Relaxed crystal structures

Li3GaSiO5 (Pna21), relaxed in HSE06:
{"group": "Pna2_1", "cell": {"a": 5.384, "b": 15.574, "c": 4.854}, "sites": [["Li", "4a", 0.1645, 0.0055, 0], ["Li", "4a", 0.1669, 0.5928, 0.0032], ["Li", "4a", 0.1784, 0.1949, 0.0036], ["Ga", "4a", 0.1685, 0.801, 0.0033], ["Si", "4a", 0.1668, 0.4023, 0.9984], ["O", "4a", 0.1182, 0.6016, 0.4011], ["O", "4a", 0.1591, 0.2038, 0.4071], ["O", "4a", 0.1828, 0.3947, 0.3402], ["O", "4a", 0.1843, 0.9858, 0.399], ["O", "4a", 0.1868, 0.8136, 0.385]]}
